Relaxed structures: Ag(111) on Sr-ended SrSnO3(010) (orthorhombic perovskite structure)

The metal film is strained to fit the substrate, and the learned potential PET-MAD placed it. DFT then relaxed the substrate's upper half and the film's two nearest planes, with the rest of the film rigid.

The substrate's slab alone (72 O, 24 Sn and 24 Sr atoms), relaxed in r2SCAN+rVV10:
120
Lattice="5.7032 0 0 0 17.1396 0 0 0 35.4417" pbc="T T F"
O 1.652 1.223 5.5
O 1.2 4.08 5.502
O 1.652 6.936 5.5
O 1.2 9.793 5.502
O 1.652 12.649 5.5
O 1.2 15.506 5.502
Sn 0.051 0.02 5.772
Sn 2.801 2.876 5.772
Sn 0.051 5.733 5.772
Sn 2.801 8.59 5.772
Sn 0.051 11.447 5.772
Sn 2.801 14.303 5.772
O 4.404 1.556 5.961
O 4.151 4.413 5.962
O 4.404 7.27 5.961
O 4.151 10.126 5.962
O 4.404 12.983 5.961
O 4.151 15.839 5.962
Sr 2.893 0.133 7.699
Sr 5.661 2.99 7.7
Sr 2.893 5.846 7.699
Sr 5.661 8.704 7.7
Sr 2.893 11.559 7.699
Sr 5.661 14.417 7.7
O 2.49 2.801 7.757
O 0.36 5.659 7.757
O 2.49 8.514 7.757
O 0.36 11.372 7.757
O 2.49 14.228 7.757
O 0.36 17.085 7.757
O 4.463 1.611 9.466
O 4.09 4.468 9.465
O 4.463 7.324 9.466
O 4.09 10.181 9.465
O 4.463 13.037 9.466
O 4.09 15.894 9.465
Sn 2.855 2.852 9.778
Sn 5.698 5.71 9.778
Sn 2.855 8.566 9.778
Sn 5.698 11.423 9.778
Sn 2.855 14.279 9.778
Sn 5.698 17.136 9.778
O 1.616 1.237 10.038
O 1.234 4.093 10.038
O 1.616 6.95 10.038
O 1.234 9.806 10.038
O 1.616 12.663 10.038
O 1.234 15.519 10.038
O 5.319 0.074 11.784
Sr 0.031 2.703 11.784
O 3.236 2.931 11.784
Sr 2.821 5.56 11.784
O 5.319 5.788 11.784
Sr 0.031 8.416 11.784
O 3.236 8.644 11.784
Sr 2.821 11.273 11.784
O 5.319 11.501 11.784
Sr 0.031 14.13 11.784
O 3.236 14.357 11.784
Sr 2.821 16.986 11.784
O 1.613 1.242 13.518
O 1.238 4.099 13.518
O 1.613 6.955 13.518
O 1.238 9.812 13.518
O 1.613 12.669 13.518
O 1.238 15.525 13.518
Sn 5.701 0.001 13.804
Sn 2.853 2.857 13.804
Sn 5.701 5.714 13.804
Sn 2.853 8.57 13.804
Sn 5.701 11.427 13.804
Sn 2.853 14.283 13.804
O 4.467 1.616 14.075
O 4.087 4.473 14.075
O 4.467 7.329 14.075
O 4.087 10.186 14.075
O 4.467 13.043 14.075
O 4.087 15.899 14.075
Sr 2.875 0.158 15.802
O 2.489 2.777 15.823
Sr 5.679 3.015 15.802
O 0.362 5.634 15.823
Sr 2.875 5.871 15.802
O 2.489 8.491 15.823
Sr 5.679 8.728 15.802
O 0.362 11.347 15.823
Sr 2.875 11.584 15.802
O 2.489 14.204 15.823
Sr 5.679 14.441 15.802
O 0.362 17.06 15.823
O 4.521 1.662 17.58
O 4.033 4.518 17.58
O 4.521 7.375 17.58
O 4.033 10.232 17.58
O 4.521 13.088 17.58
O 4.033 15.945 17.58
Sn 2.842 2.842 17.861
Sn 0.009 5.698 17.861
Sn 2.842 8.555 17.861
Sn 0.009 11.412 17.861
Sn 2.842 14.268 17.861
Sn 0.009 17.125 17.861
O 1.685 1.16 18.068
O 1.165 4.017 18.068
O 1.685 6.874 18.068
O 1.165 9.73 18.068
O 1.685 12.587 18.068
O 1.165 15.443 18.068
Sr 5.613 2.662 19.707
Sr 2.941 5.519 19.707
Sr 5.613 8.375 19.707
Sr 2.941 11.232 19.707
Sr 5.613 14.088 19.707
Sr 2.941 16.945 19.707
O 5.409 0.094 19.871
O 3.146 2.951 19.871
O 5.409 5.807 19.871
O 3.146 8.664 19.871
O 5.409 11.521 19.871
O 3.146 14.377 19.871

The strained film alone (56 Ag atoms), relaxed in r2SCAN+rVV10:
56
Lattice="5.7032 0 0 0 17.1396 0 0 0 35.4417" pbc="T T F"
Ag 1.891 1.102 22.095
Ag 4.742 1.102 22.095
Ag 0.669 3.551 22.095
Ag 3.52 3.551 22.095
Ag 2.298 5.999 22.095
Ag 5.15 5.999 22.095
Ag 1.076 8.448 22.095
Ag 3.928 8.448 22.095
Ag 2.706 10.896 22.095
Ag 5.557 10.896 22.095
Ag 1.483 13.345 22.095
Ag 4.335 13.345 22.095
Ag 0.261 15.793 22.095
Ag 3.113 15.793 22.095
Ag 0.44 1.923 24.471
Ag 3.291 1.923 24.471
Ag 2.069 4.372 24.471
Ag 4.921 4.372 24.471
Ag 0.847 6.82 24.471
Ag 3.698 6.82 24.471
Ag 2.476 9.269 24.471
Ag 5.328 9.269 24.471
Ag 1.254 11.717 24.471
Ag 4.106 11.717 24.471
Ag 0.032 14.166 24.471
Ag 2.884 14.166 24.471
Ag 1.662 16.614 24.471
Ag 4.513 16.614 24.471
Ag 0.234 0.283 26.827
Ag 3.085 0.283 26.827
Ag 1.863 2.732 26.827
Ag 4.715 2.732 26.827
Ag 0.641 5.18 26.827
Ag 3.493 5.18 26.827
Ag 2.27 7.629 26.827
Ag 5.122 7.629 26.827
Ag 1.048 10.077 26.827
Ag 3.9 10.077 26.827
Ag 2.678 12.526 26.827
Ag 5.529 12.526 26.827
Ag 1.456 14.974 26.827
Ag 4.307 14.974 26.827
Ag 1.727 1.099 29.18
Ag 4.579 1.099 29.18
Ag 0.505 3.548 29.18
Ag 3.357 3.548 29.18
Ag 2.135 5.997 29.18
Ag 4.986 5.997 29.18
Ag 0.913 8.445 29.18
Ag 3.764 8.445 29.18
Ag 2.542 10.893 29.18
Ag 5.394 10.893 29.18
Ag 1.32 13.342 29.18
Ag 4.172 13.342 29.18
Ag 0.098 15.79 29.18
Ag 2.949 15.79 29.18
